Relaxed point defects in CdMgS2 (P4/mmm)

Each is one defect in a periodic cell, named by the atoms that it adds and removes. Nearby atoms may have rearranged, and its site needn't be the most stable one. Unless it was free, the lattice is the bulk crystal's, which may come from another functional.

One S vacancy (Cd12Mg12S23, charge +2), relaxed in r2SCAN+rVV10:
47
Lattice="-3.7679 -7.5358 -5.3365 3.7679 -7.5358 5.3365 -7.5358 3.7679 5.3365" pbc="T T T"
S -3.702 -7.479 -2.754
Mg -1.891 -9.408 -2.678
Mg -5.645 -5.667 -2.696
Mg -1.892 -5.656 -2.366
S -1.812 -13.169 -0.007
Cd -3.726 -11.29 -0.015
Cd -0.056 -11.229 -0.005
S -1.896 -9.372 0.011
Cd -3.766 -7.535 -0.007
S -5.638 -5.697 -0.023
S -9.41 -5.623 -0.029
Cd -7.479 -3.84 -0.007
Cd -3.806 -3.779 0.004
S -1.913 -1.929 -0.025
Cd -0.076 -0.079 -0.016
S -1.886 -5.663 0.114
Mg -5.644 -9.414 2.354
S 0.035 -11.366 2.622
S -7.601 -3.733 2.618
Mg -1.896 -1.902 2.611
S -7.605 -0.052 2.617
S -3.773 0.007 2.628
S -3.799 -11.242 2.704
Mg -1.89 -9.401 2.683
Mg 1.862 -9.431 2.663
S -7.473 -7.565 2.708
S -3.836 -7.594 2.743
S 0.007 -7.541 2.697
Mg -5.642 -5.662 2.665
Mg -1.868 -5.627 2.712
Mg 1.88 -5.64 2.668
S -3.797 -3.788 2.664
S 0.031 -3.746 2.662
Mg -5.647 -1.894 2.656
S -1.88 -1.87 5.209
S -1.955 -9.438 5.33
Cd -3.691 -7.454 5.341
Cd 0.002 -7.535 5.331
S -1.852 -5.604 5.348
Cd -3.778 -3.762 5.32
S -5.653 -1.883 5.33
Cd -7.525 -0.004 5.343
Cd -3.786 -0.009 5.31
S -5.662 -5.677 5.352
Cd -7.518 -3.757 5.351
Mg -1.862 -5.639 7.997
S -3.697 -3.712 8.045

One Cd vacancy (Cd11Mg12S24, charge -2), loosely relaxed in r2SCAN+rVV10:
47
Lattice="-3.7679 -7.5358 -5.3365 3.7679 -7.5358 5.3365 -7.5358 3.7679 5.3365" pbc="T T T"
S -3.762 -7.534 -2.698
Mg -5.603 -5.691 -2.741
Cd -3.761 -7.533 -0.089
Cd -0.003 -11.377 -0.006
S -1.859 -9.431 -0.02
Cd -7.55 -7.505 -0.004
S -9.397 -5.664 -0.004
S -1.855 -5.651 -0.007
S -5.629 -5.604 -0.004
Cd -7.591 -3.766 -0.013
Cd -3.724 -3.734 0.007
S -1.892 -1.896 -0.002
S -3.757 -7.537 2.611
Mg -9.462 -5.616 2.598
Mg -9.46 -1.917 2.596
Mg -1.839 -1.845 2.608
S -3.766 -11.302 2.662
S -0.001 -11.304 2.652
Mg -5.695 -9.464 2.712
Mg -1.883 -9.429 2.651
S -7.527 -7.535 2.665
S -0.006 -7.545 2.664
Mg -5.645 -5.657 2.66
Mg -1.889 -5.653 2.66
S -7.526 -3.762 2.658
S -3.774 -3.772 2.713
S -0.005 -3.773 2.658
Mg -5.649 -1.88 2.671
S -7.532 -0.005 2.67
S -3.766 -0.009 2.659
S -5.64 -9.414 5.322
S -1.883 -9.423 5.329
Cd -3.808 -7.575 5.316
Cd 0.058 -7.544 5.335
S -5.677 -5.657 5.328
S -1.903 -5.704 5.326
S 1.863 -5.646 5.325
Cd -7.535 -3.771 5.33
Cd 0.018 -3.806 5.325
S -5.674 -1.881 5.341
S -1.882 -1.888 5.33
Cd -7.529 0.067 5.328
Cd -3.771 -3.777 5.411
S -3.772 -3.776 8.019
Mg -5.608 -5.624 8.062
Mg -1.929 -5.617 8.06
Mg -5.608 -1.925 8.059

One interstitial S atom (Cd12Mg12S25, charge -2), relaxed in r2SCAN+rVV10:
49
Lattice="-3.7679 -7.5358 -5.3365 3.7679 -7.5358 5.3365 -7.5358 3.7679 5.3365" pbc="T T T"
Mg -5.83 -5.548 -2.609
Mg -1.822 -9.621 -2.515
Mg -2.009 -5.449 -2.491
S -4.485 -7.473 -2.369
Cd -7.493 -7.498 -0.086
S -1.86 -1.911 -0.056
S -1.863 -9.412 0.014
Cd -3.803 -7.515 -0.006
S -1.859 -5.632 -0.005
Cd -11.248 -3.783 0.015
Cd -3.807 -3.757 0.042
S -5.737 -5.534 0.09
Cd -7.596 -3.723 0.078
S -9.443 -3.76 1.737
Mg -5.72 -9.455 2.524
S -3.658 -7.473 2.547
S -3.94 -0.078 2.549
S -3.777 -11.288 2.641
S -7.524 -7.457 2.593
S 0 -7.537 2.642
Mg -1.804 -5.652 2.642
Mg -1.96 -1.925 2.623
S -7.646 -0.119 2.586
S -0.059 -11.277 2.658
Mg -1.909 -9.41 2.673
Mg -5.515 -5.742 2.707
S -3.519 -3.815 2.663
S 0.069 -3.752 2.666
Mg -5.646 -1.792 2.731
S -6.829 -3.799 2.962
S -5.657 -9.184 4.875
S -5.673 1.651 4.896
S -1.889 -9.428 5.246
Cd -3.75 -7.569 5.294
Cd 0.05 -7.563 5.301
Cd -7.516 -7.524 5.311
S -1.873 -5.672 5.298
S 1.902 -5.655 5.308
Cd -3.827 -3.788 5.303
Cd 0.001 -3.771 5.327
Cd -7.499 -0.03 5.302
Cd -7.48 -3.756 5.351
S -1.943 -1.951 5.404
S -5.58 -5.693 5.47
S -5.575 -1.855 5.484
Mg -1.956 -5.714 7.846
Mg -5.621 -5.671 8.014
S -3.815 -3.805 8.029
Mg -5.58 -1.874 8.02

One interstitial Mg atom (Cd12Mg13S24, charge +2), loosely relaxed in r2SCAN+rVV10:
49
Lattice="-3.7679 -7.5358 -5.3365 3.7679 -7.5358 5.3365 -7.5358 3.7679 5.3365" pbc="T T T"
S -3.788 -7.539 -2.68
Mg -5.659 -5.67 -2.716
Mg -1.854 -9.834 -2.326
Mg -1.887 -5.251 -2.315
Cd -7.187 -3.787 -0.243
S -9.397 -5.617 -0.077
S -1.906 -13.12 -0.006
Cd -3.72 -7.584 0.012
Cd 0.012 -7.534 0.015
S -5.599 -5.722 0
Cd 0.023 -3.726 0.038
S -1.914 -1.922 0.007
S -1.855 -9.442 0.081
S -1.869 -5.657 0.092
Cd -3.784 -3.783 0.056
Mg -9.42 -3.774 1.332
S -3.77 -11.299 2.604
Mg -5.632 -9.446 2.61
S -0.044 -11.275 2.726
Mg -1.867 -9.354 2.697
S -7.511 -7.601 2.668
S -3.766 -7.555 2.682
S 0.03 -7.531 2.689
Mg -5.627 -5.702 2.668
Mg -1.907 -5.674 2.718
S -7.509 -3.787 2.658
S -3.792 -3.773 2.664
S -0.012 -3.795 2.675
Mg -1.928 -1.9 2.654
Mg -5.631 -1.843 2.672
S -3.761 0.017 2.652
S -7.534 0.055 2.686
Cd 3.44 -7.529 5.052
S -5.65 -9.457 5.277
Cd -0.008 -7.488 5.343
S -5.676 -5.668 5.315
S -1.915 -5.651 5.33
Cd -3.799 -3.759 5.268
Cd -0.07 -3.759 5.314
S -5.673 -1.866 5.299
S -1.89 -1.876 5.298
Cd -3.772 -0.007 5.332
S -1.866 -9.364 5.37
Cd -7.493 -7.569 5.394
Cd -3.786 -7.531 5.353
Mg -5.679 -5.622 7.942
S -3.759 -3.766 7.899
Mg -5.669 -1.912 7.92
Mg -1.867 -5.627 7.952

One interstitial Cd atom (Cd13Mg12S24, charge +2), loosely relaxed in r2SCAN+rVV10:
49
Lattice="-3.7679 -7.5358 -5.3365 3.7679 -7.5358 5.3365 -7.5358 3.7679 5.3365" pbc="T T T"
Mg -5.687 -5.65 -2.721
S -3.923 -7.529 -2.582
Mg -1.842 -9.861 -2.3
Mg -1.893 -5.232 -2.282
Cd -7.212 -3.777 -0.266
S -1.894 -13.13 -0.011
Cd -3.732 -7.578 0.042
Cd 0.017 -7.532 0.045
S -5.628 -5.704 0.017
Cd 0.022 -3.739 0.035
S -1.904 -1.919 0.005
S -1.856 -9.44 0.086
S -1.872 -5.651 0.103
Cd -3.797 -3.78 0.056
Cd -9.426 -3.776 1.417
S -3.77 -11.303 2.584
Mg -5.639 -9.454 2.57
Mg -1.942 -1.906 2.649
S -3.779 0.014 2.647
S -0.039 -11.277 2.72
Mg -1.867 -9.353 2.702
S -7.507 -7.594 2.663
S -3.76 -7.552 2.677
S 0.034 -7.531 2.695
Mg -5.616 -5.713 2.669
Mg -1.906 -5.672 2.718
S -7.378 -3.778 2.749
S -3.769 -3.769 2.66
S -0.001 -3.79 2.671
Mg -5.621 -1.827 2.675
S -7.547 0.038 2.676
Cd 3.459 -7.529 5.021
S -5.65 -9.407 5.179
S -5.633 1.858 5.174
Cd -0.002 -7.494 5.349
S -5.664 -5.676 5.324
S -1.906 -5.654 5.314
Cd -3.804 -3.761 5.257
Cd -0.069 -3.762 5.301
S -5.662 -1.86 5.311
S -1.896 -1.885 5.302
Cd -3.761 -0.014 5.333
S -1.874 -9.37 5.361
Cd -7.494 -7.561 5.393
Cd -3.78 -7.527 5.357
Mg -5.669 -5.623 7.937
Mg -1.874 -5.629 7.914
S -3.76 -3.773 7.882
Mg -5.657 -1.909 7.913

S in place of one Mg atom (Cd12Mg11S25, charge +2), relaxed in r2SCAN+rVV10:
48
Lattice="-3.7679 -7.5358 -5.3365 3.7679 -7.5358 5.3365 -7.5358 3.7679 5.3365" pbc="T T T"
Mg -1.901 -9.591 -2.681
S -3.53 -7.29 -2.678
S -1.893 -6.051 -2.665
Mg -5.665 -5.519 -2.678
S -1.881 -9.383 -0.084
Cd -7.541 -3.761 -0.093
S -1.868 -13.185 0.004
Cd 0.007 -11.331 0.038
S -9.421 -5.608 0.049
Cd -3.763 -3.784 -0.035
Cd -0.048 -3.788 -0.045
Cd -3.766 -7.54 0.083
Cd -0.016 -7.531 0.107
S -5.67 -5.656 0.054
S -5.68 -1.907 0.074
S -1.863 -1.863 0.084
S -1.902 -5.641 0.234
Mg -5.661 -9.453 2.546
S -3.79 -11.305 2.612
S -7.517 -7.52 2.628
S -0.091 -11.189 2.683
Mg 1.885 -9.465 2.671
Mg -1.869 -9.418 2.688
S -3.699 -7.622 2.713
S 0.038 -7.541 2.73
Mg -5.474 -5.906 2.675
Mg 1.878 -5.662 2.662
S -3.952 -3.812 2.682
S -0.041 -3.74 2.67
S -7.844 -3.548 2.676
Mg -2.104 -2.118 2.657
Mg -5.631 -1.73 2.673
S -3.628 0.008 2.677
S -7.423 0.125 2.677
Mg -1.864 -5.721 2.776
S -5.689 -9.453 5.114
S -1.862 -1.864 5.242
S -5.716 -5.656 5.254
S -1.9 -5.661 5.328
Cd -3.797 -3.79 5.314
Cd -0.006 -3.777 5.306
S -5.695 -1.88 5.303
Cd -3.788 0.003 5.319
Cd -3.822 -7.577 5.409
Cd -0.016 -7.538 5.367
S -3.796 -3.74 7.925
Mg -1.881 -5.611 7.985
Cd -3.786 -3.774 10.562

S in place of one Mg atom (Cd12Mg11S25, charge -2), loosely relaxed in r2SCAN+rVV10:
48
Lattice="-3.7679 -7.5358 -5.3365 3.7679 -7.5358 5.3365 -7.5358 3.7679 5.3365" pbc="T T T"
S -3.672 -8.295 -3.058
Mg -5.722 -5.454 -2.661
S -3.49 -6.402 -2.353
Cd -3.736 -3.818 -0.093
S -1.919 -1.924 -0.101
S -1.838 -13.19 0.009
Cd -3.709 -11.268 -0.016
S -1.878 -9.357 -0.024
S -5.577 -9.346 -0.038
Cd -7.476 -7.528 -0.032
Cd -3.711 -7.399 0.033
Cd -0.05 -7.433 -0.021
S -5.661 -1.84 0.042
Cd 0.049 -11.34 0.11
S -5.714 -5.533 0.096
Cd -7.614 -3.689 0.133
S -1.803 -5.544 0.341
S -3.802 -11.269 2.641
Mg -5.625 -9.403 2.621
Mg -1.995 -1.973 2.637
S -3.617 0.033 2.627
S -0.171 -10.963 2.664
Mg -1.915 -9.274 2.675
S -7.483 -7.574 2.676
S -3.753 -7.488 2.689
S 0.064 -7.486 2.681
Mg -9.171 -5.762 2.726
Mg -5.636 -5.621 2.698
S -7.431 -3.866 2.736
S 0.124 -3.855 2.7
S -3.764 -3.707 2.679
Mg -5.742 -1.876 2.668
S -7.401 0.105 2.67
Mg -1.78 -5.622 2.767
S -5.664 -9.435 5.122
S -5.549 1.818 5.197
Cd 0.025 -7.549 5.326
S -5.648 -5.646 5.347
S -1.852 -5.619 5.319
Cd -3.751 -3.761 5.296
S -5.596 -1.872 5.314
Cd -7.519 0.022 5.311
Cd -3.826 -7.567 5.421
S -3.779 -3.758 7.929
Mg -5.652 -5.7 7.98
Mg -1.834 -5.671 7.972
Mg -5.627 -1.895 7.997
Cd -3.734 -3.775 10.514

S in place of one Mg atom (Cd12Mg11S25, charge -4), loosely relaxed in r2SCAN+rVV10:
48
Lattice="-3.7679 -7.5358 -5.3365 3.7679 -7.5358 5.3365 -7.5358 3.7679 5.3365" pbc="T T T"
S -4.152 -8.138 -2.937
Mg -4.839 -5.657 -2.803
Mg -1.924 -9.366 -2.7
S -2.493 -5.652 -2.302
Cd -3.464 -7.26 -0.506
Cd -3.457 -4.047 -0.497
S -1.949 -9.269 -0.115
Cd -7.447 -7.522 -0.061
S -5.567 -5.664 -0.142
S -1.959 -2.034 -0.109
S -5.643 -9.413 0.028
S -9.352 -5.689 -0.002
Cd -0.016 -3.816 0.021
Cd -7.525 -3.723 0.022
S -5.67 -1.893 0.033
S -1.851 -13.181 0.102
Cd -3.686 -11.255 0.089
S -1.678 -5.673 0.693
S -0.442 -10.722 2.43
Mg 1.803 -9.473 2.647
Mg -5.683 -9.409 2.603
Mg -5.589 -5.673 2.579
S -7.353 -3.961 2.638
Mg -2.15 -2.096 2.614
Mg -5.773 -1.887 2.649
S -3.913 -11.247 2.68
Mg -2.123 -9.146 2.689
S -7.556 -7.508 2.65
S -3.841 -7.461 2.749
Mg 1.867 -5.66 2.7
S -3.81 -3.818 2.693
S -3.893 -0.143 2.662
S -7.406 0.201 2.709
S 0.073 -7.473 2.831
S 0.131 -3.838 2.807
Mg -1.813 -5.639 3.006
S -5.684 -9.424 5.074
Cd -7.46 -11.306 5.309
Cd -7.461 -7.526 5.32
Cd -7.539 -3.707 5.302
Cd -3.738 -3.746 5.328
Cd 0.063 -7.59 5.419
S -5.649 -5.59 5.386
S -1.867 -5.638 5.442
S -5.615 -1.869 5.362
Cd -3.82 -7.61 5.454
Mg -1.823 -5.648 8.042
S -3.863 -3.745 8.029

S in place of one Mg atom (Cd12Mg11S25, charge +1, atomic moments summing to 0.7 μB), loosely relaxed in r2SCAN+rVV10:
48
Lattice="-3.7679 -7.5358 -5.3365 3.7679 -7.5358 5.3365 -7.5358 3.7679 5.3365" pbc="T T T"
Mg -1.897 -9.568 -2.677
S -3.547 -7.297 -2.667
S -1.897 -6.046 -2.666
Mg -5.664 -5.529 -2.68
S -1.877 -9.4 -0.064
Cd -7.553 -3.75 -0.081
S -1.87 -13.192 -0.005
S -9.432 -5.617 0.035
Cd -3.749 -3.799 -0.032
Cd -0.056 -3.802 -0.036
Cd -3.75 -7.527 0.064
Cd -0.027 -7.522 0.095
S -5.679 -5.642 0.059
S -5.663 -1.906 0.059
S -1.857 -1.861 0.083
S -1.906 -5.638 0.334
Mg -5.665 -9.457 2.527
S -3.779 -11.326 2.608
S -7.536 -7.497 2.617
S -0.091 -11.186 2.686
Mg -1.871 -9.416 2.682
S -3.705 -7.62 2.702
S 0.052 -7.548 2.733
Mg -5.481 -5.901 2.672
S -3.977 -3.791 2.696
S -0.035 -3.716 2.685
S -7.831 -3.559 2.674
Mg -2.111 -2.121 2.653
Mg -5.636 -1.744 2.671
S -3.628 0.002 2.674
S -7.422 0.12 2.672
Mg -1.856 -5.728 2.799
S -5.679 -9.448 5.013
S -1.866 -1.861 5.249
S -1.906 -5.665 5.331
S -5.71 -5.65 5.251
Cd -3.801 -3.787 5.315
Cd 0.002 -3.776 5.314
S -5.687 -1.872 5.313
Cd -3.792 0.012 5.316
Cd -7.51 -7.579 5.37
Cd -3.833 -7.598 5.401
Cd -0.016 -7.543 5.367
S -3.805 -3.76 7.921
Mg -5.653 -5.689 8.001
Mg -1.878 -5.609 7.997
Mg -5.653 -1.891 7.997
Cd -3.767 -3.761 10.574

S in place of one Mg atom (Cd12Mg11S25, charge -1, atomic moments summing to 0.7 μB), relaxed in r2SCAN+rVV10:
48
Lattice="-3.7679 -7.5358 -5.3365 3.7679 -7.5358 5.3365 -7.5358 3.7679 5.3365" pbc="T T T"
S -3.622 -8.216 -2.804
Mg -5.765 -5.456 -2.663
S -3.407 -6.224 -2.566
S -9.353 -5.663 -0.072
Cd -3.746 -3.785 -0.067
S -1.843 -13.179 0.002
Cd -3.735 -11.283 -0.029
S -5.607 -9.384 -0.019
S -1.877 -9.386 -0.005
Cd -0.032 -7.473 -0.042
S -5.642 -5.636 0.016
S -1.868 -1.871 -0.033
Cd 0.049 -11.328 0.094
Cd -3.739 -7.486 0.105
Cd -7.583 -3.698 0.09
S -5.648 -1.859 0.056
S -1.881 -5.624 0.254
Mg -5.64 -9.422 2.635
S 0.068 -3.785 2.646
Mg -2.004 -1.971 2.643
S -3.625 0.042 2.638
S -3.787 -11.259 2.662
S -0.093 -10.947 2.686
Mg -1.904 -9.29 2.683
S -7.48 -7.592 2.655
S -3.756 -7.512 2.75
S 0.048 -7.459 2.672
Mg -9.114 -5.763 2.685
Mg -5.604 -5.647 2.688
Mg -1.824 -5.625 2.741
S -7.392 -3.891 2.688
S -3.753 -3.732 2.667
Mg -5.736 -1.876 2.666
S -7.395 0.119 2.677
S -5.686 -9.446 5.143
Cd 0.003 -7.532 5.321
S -5.651 -5.649 5.339
S -1.853 -5.619 5.325
Cd -3.768 -3.775 5.296
S -5.621 -1.869 5.299
Cd -7.551 -0.017 5.288
Cd -3.744 -0.001 5.304
Cd -3.834 -7.582 5.439
S -3.782 -3.75 7.92
Mg -5.615 -5.654 7.979
Mg -1.847 -5.645 7.984
Mg -5.637 -1.874 7.992
Cd -3.744 -3.791 10.535

Mg in place of one S atom (Cd12Mg13S23, charge +2), loosely relaxed in r2SCAN+rVV10:
48
Lattice="-3.7679 -7.5358 -5.3365 3.7679 -7.5358 5.3365 -7.5358 3.7679 5.3365" pbc="T T T"
S -3.66 -7.455 -2.674
Mg -5.589 -5.671 -2.622
Mg -1.81 -5.643 -2.403
S -1.599 -13.183 -0.029
S -2.032 -9.294 0.019
Cd -7.514 -7.547 0.009
Cd -3.847 -7.371 0.021
S -9.347 -5.649 -0.002
S -5.748 -5.629 0.024
Cd -7.901 -3.452 -0.019
S -1.986 -2.003 -0.023
S -5.708 -1.87 0.026
S -1.873 -5.639 0.111
Cd -3.924 -3.81 0.06
Cd -0.153 -10.856 0.231
Cd -0.147 -0.414 0.189
Mg -5.176 -9.48 2.133
S -3.606 -11.313 2.646
S 0.089 -3.733 2.619
Mg -1.913 -1.954 2.616
Mg -5.6 -1.877 2.647
S -7.501 0.008 2.624
S -3.689 0.011 2.614
S 0.091 -11.354 2.714
S -3.723 -7.533 2.731
S 0.109 -7.544 2.694
Mg -9.385 -5.606 2.703
Mg -5.616 -5.621 2.675
Mg -1.85 -5.64 2.739
S -3.759 -3.789 2.684
S -7.526 -3.747 2.678
Mg -1.836 -9.358 2.786
S -7.398 -7.558 2.805
Mg -6.825 -9.382 4.409
S -1.856 -1.855 5.148
Cd -4.378 -8.077 5.343
Cd -0.075 -7.553 5.337
S -1.816 -5.617 5.337
Cd 0.065 -3.855 5.26
Cd -7.517 -3.723 5.345
S -5.578 -1.888 5.348
Cd -7.504 -0.046 5.29
S -5.565 -5.638 5.411
Cd -3.699 -3.785 5.353
Mg -1.776 -5.683 7.948
Mg -5.67 -1.857 7.94
Mg -5.622 -5.706 8.033
S -3.503 -3.645 8.118

Mg in place of one S atom (Cd12Mg13S23, charge +4), loosely relaxed in r2SCAN+rVV10:
48
Lattice="-3.7679 -7.5358 -5.3365 3.7679 -7.5358 5.3365 -7.5358 3.7679 5.3365" pbc="T T T"
S -3.373 -7.154 -2.889
Mg -5.676 -5.547 -2.666
Mg -1.319 -6.31 -1.869
S -5.628 -5.715 -0.12
Cd -7.467 -3.868 -0.056
Cd -3.656 -11.278 -0.037
S -1.921 -9.175 -0.039
Cd -3.824 -7.482 -0.013
Cd -3.761 -3.833 -0.03
S -1.849 -1.916 0.048
S -1.455 -13.004 0.069
S -5.743 -1.921 0.059
Cd 0.163 -7.632 0.316
S -1.864 -5.659 0.309
Mg 0.974 -12.467 1.506
Mg -5.668 -9.457 2.251
S -7.5 -7.7 2.403
Mg -9.425 -5.626 2.411
S -7.374 -4.099 2.549
S -8.084 -0.444 2.487
Mg -5.53 -5.751 2.573
Mg -5.631 -2.037 2.583
Mg -1.975 -2.045 2.595
S -3.719 0.039 2.556
S -3.836 -11.188 2.652
Mg 1.814 -9.456 2.747
Mg -1.998 -9.281 2.679
S -3.871 -7.618 2.744
S -3.761 -3.843 2.66
S 0.121 -3.663 2.682
S -0.266 -10.982 2.772
S 0.083 -7.389 2.844
Mg -1.808 -5.597 2.805
Cd -7.741 -7.127 4.796
S -5.735 -1.934 5.149
S -1.837 -1.88 5.11
S -5.679 1.863 5.123
Cd -3.773 -0.027 5.152
Cd -3.611 -7.474 5.342
Cd -3.753 -3.752 5.27
Cd -7.536 -0.029 5.324
Cd -0.041 -7.647 5.364
S -5.683 -5.844 5.387
S -1.814 -5.602 5.37
Mg -1.741 -5.498 7.914
S -3.777 -3.835 7.913
Mg -5.615 -1.861 7.955
Cd -3.821 -3.892 10.539

Mg in place of one S atom (Cd12Mg13S23, charge +3, atomic moments summing to 0.4 μB), loosely relaxed in r2SCAN+rVV10:
48
Lattice="-3.7679 -7.5358 -5.3365 3.7679 -7.5358 5.3365 -7.5358 3.7679 5.3365" pbc="T T T"
S -3.407 -7.167 -2.826
Mg -5.65 -5.554 -2.682
Mg -1.336 -6.254 -1.848
S -1.927 -9.198 -0.061
S -5.665 -5.649 -0.11
Cd -3.754 -3.798 -0.084
S -1.686 -13.078 0.02
Cd -3.728 -11.279 -0.032
Cd -3.855 -7.462 -0.041
Cd -7.575 -3.727 -0.03
S -5.681 -1.92 0.007
S -1.828 -1.877 0.029
Cd 0.161 -7.646 0.25
S -1.88 -5.635 0.322
Mg -5.665 -9.451 2.341
S -7.5 -7.674 2.472
Mg -9.424 -5.624 2.483
S -3.81 -11.21 2.639
S -0.162 -11.092 2.638
Mg -1.939 -9.331 2.644
Mg -5.553 -5.754 2.578
S -7.376 -4.05 2.581
Mg -5.626 -1.984 2.588
Mg -1.988 -2.049 2.596
S -7.939 -0.406 2.553
S -3.757 0.013 2.59
Mg 1.853 -9.462 2.711
S -3.837 -7.613 2.7
S -3.776 -3.833 2.651
S 0.095 -3.673 2.684
S 0.061 -7.453 2.795
Mg -1.842 -5.639 2.809
Cd -7.765 -7.23 4.923
S -1.867 -1.869 5.146
S -5.727 -1.919 5.208
Cd -3.776 0.002 5.202
S -5.667 1.884 5.173
Cd -3.669 -7.559 5.303
Cd -3.787 -3.768 5.268
Cd -7.53 -0.002 5.333
Cd 0.018 -7.561 5.36
S -5.661 -5.826 5.356
S -1.874 -5.644 5.369
Mg -6.322 -8.828 6.666
Mg -1.745 -5.521 7.935
S -3.761 -3.833 7.916
Mg -5.634 -1.873 7.959
Cd -3.761 -3.796 10.538

S in place of one Cd atom (Cd23Mg24S49, charge +2), relaxed in r2SCAN+rVV10:
96
Lattice="0 7.5358 10.673 7.5358 -11.3037 0 7.5358 11.3037 0" pbc="T T T"
S 7.539 -11.285 0.01
S 1.75 -1.756 0.001
S 13.316 -1.742 0
S 1.731 1.724 0
S 5.633 1.896 0.004
S 9.441 1.889 0.005
Cd 7.539 3.781 0.012
S 5.657 5.692 0.004
S 9.424 5.692 0.004
S 7.535 11.314 2.451
S 3.758 -3.757 2.638
S 7.533 -3.773 2.647
S 11.312 -3.758 2.638
S 3.738 3.759 2.637
S 11.328 3.761 2.64
S 7.534 -7.546 2.669
Mg 5.664 -5.653 2.66
Mg 9.404 -5.654 2.66
Mg 5.655 -1.883 2.667
Mg 9.415 -1.882 2.664
S 3.77 -0.006 2.667
S 7.534 -0.005 2.662
S 11.301 -0.008 2.665
Mg 1.9 1.894 2.689
Mg 5.649 1.878 2.677
Mg 9.421 1.878 2.678
Mg 13.167 1.897 2.685
S 7.534 3.764 2.662
Mg 5.665 5.656 2.668
Mg 9.406 5.657 2.666
S 7.534 7.549 2.666
Mg 5.633 9.404 2.676
Mg 9.436 9.404 2.676
Cd 7.534 -7.535 5.334
Cd 7.537 -3.773 5.312
Cd 3.778 -0.008 5.337
Cd 7.534 0.009 5.339
Cd 11.29 -0.008 5.335
S 1.872 1.865 5.318
S 5.637 1.889 5.345
S 9.431 1.89 5.344
S 13.193 1.862 5.317
Cd 3.759 3.768 5.333
Cd 7.535 3.767 5.335
Cd 11.31 3.768 5.335
S 5.638 5.645 5.323
S 9.431 5.647 5.323
S 1.878 5.67 5.35
Cd 3.778 7.543 5.331
Cd 7.535 7.527 5.328
Cd 11.292 7.543 5.331
S 5.67 9.443 5.307
S 9.4 9.448 5.301
S 5.667 -1.91 5.36
S 9.401 -1.905 5.354
S 13.195 5.668 5.35
Cd 7.532 11.307 5.368
Mg 5.64 -1.876 7.984
Mg 9.428 -1.876 7.98
S 7.536 -0.014 8.003
Mg 5.662 1.88 8.002
Mg 9.406 1.88 8
S 3.741 3.773 8.025
S 7.535 3.77 8.007
S 11.331 3.773 8.027
Mg 1.896 5.643 7.988
Mg 13.174 5.646 7.989
Mg 5.649 5.656 7.99
Mg 9.42 5.655 7.991
S 3.768 7.545 8.001
S 7.535 7.542 8.004
S 11.298 7.542 7.999
Mg 5.653 9.416 8.003
Mg 9.416 9.417 8.001
S 3.753 11.287 8.035
S 7.535 11.307 8.025
S 11.314 11.288 8.033
Mg 5.665 13.191 8.011
Mg 9.405 13.19 8.012
S 7.536 15.079 7.998
S 7.536 -3.773 8.195
Cd 7.531 0.013 10.671
S 5.641 1.847 10.665
S 9.418 1.844 10.665
Cd 3.779 3.762 10.669
Cd 7.532 3.753 10.66
Cd 11.291 3.755 10.67
S 5.633 5.644 10.662
S 9.431 5.639 10.663
Cd 3.788 7.535 10.67
Cd 7.535 7.535 10.67
Cd 11.284 7.53 10.669
S 13.334 9.285 10.67
Cd 3.791 11.329 10.671
Cd 11.283 11.318 10.671
Cd 7.537 15.073 10.67

One Mg vacancy (Cd24Mg23S48, charge -2), relaxed in r2SCAN+rVV10:
95
Lattice="0 7.5358 10.673 7.5358 -11.3037 0 7.5358 11.3037 0" pbc="T T T"
S 9.417 -5.629 0.001
Cd 7.523 -3.766 0.005
Cd 11.311 -3.766 0.005
Cd 7.529 0.003 0.01
Cd 11.307 0.002 0.009
S 5.65 1.88 0
S 13.185 1.88 0
Cd 7.577 -7.571 0.058
Cd 0.044 0.036 0.058
Cd 3.72 0.036 0.059
Cd 3.724 3.733 0.058
S 7.417 -7.41 2.668
Mg 9.417 -5.728 2.67
Mg 5.635 -5.649 2.667
S 7.54 -3.723 2.676
S 11.295 -3.724 2.675
Mg 5.665 -1.886 2.67
Mg 9.418 -1.862 2.67
S 3.883 -0.125 2.67
S 7.56 0.018 2.677
S 11.277 0.019 2.676
Mg 5.56 1.885 2.668
Mg 9.418 1.884 2.668
Mg 13.275 1.884 2.669
S 7.559 3.75 2.661
S 11.275 3.751 2.661
S 3.882 3.894 2.668
Mg 9.417 5.631 2.668
Mg 5.665 5.655 2.667
S 7.541 7.493 2.662
S 11.295 7.492 2.662
Mg 5.635 9.418 2.67
Mg 9.418 9.496 2.667
S 7.417 11.179 2.669
Cd 7.52 -3.77 5.346
Cd 3.723 0.036 5.279
Cd 7.524 0.006 5.342
Cd 11.312 0.005 5.342
S 5.651 1.889 5.337
S 13.185 1.89 5.338
Cd 0.044 3.732 5.278
Cd 3.72 3.733 5.279
Cd 7.529 3.767 5.328
Cd 11.306 3.766 5.328
S 9.418 5.649 5.343
S 1.882 5.674 5.339
Cd 3.779 7.535 5.346
Cd 7.524 7.535 5.332
Cd 11.312 7.535 5.333
S 9.418 9.397 5.336
Cd 7.576 11.34 5.279
S 5.65 -1.882 5.371
S 9.417 -1.877 5.352
S 9.418 1.886 5.35
S 5.655 5.648 5.362
S 13.179 5.645 5.362
S 5.651 9.422 5.371
S 1.881 1.88 5.538
S 7.519 -3.784 8.011
Mg 5.66 -1.882 8.013
Mg 9.418 -1.879 7.979
S 7.517 0.03 8.006
S 11.318 0.031 8.005
Mg 5.64 1.883 7.997
Mg 9.417 1.88 8.011
S 3.781 3.785 7.999
S 7.545 3.77 8.001
S 11.291 3.771 8.001
Mg 1.882 5.652 8.005
Mg 5.646 5.653 8.005
Mg 9.418 5.652 8.005
Mg 13.19 5.652 8.006
S 3.78 7.517 8.01
S 7.545 7.534 8.009
S 11.29 7.535 8.009
Mg 5.639 9.421 8.013
Mg 9.419 9.425 7.999
S 7.517 11.274 8.005
S 11.319 11.275 8.004
Mg 5.661 13.187 7.997
Mg 9.418 13.184 8.031
S 7.52 15.091 8
S 1.883 9.425 10.472
S 5.65 1.883 10.639
S 5.656 5.659 10.648
S 13.18 5.657 10.648
S 5.648 13.186 10.639
Cd 3.78 3.77 10.664
S 1.882 5.631 10.671
S 9.418 5.656 10.667
S 9.417 9.418 10.66
Cd 7.524 11.299 10.668
Cd 11.312 11.299 10.668
S 9.418 13.182 10.658
Cd 7.521 15.073 10.664
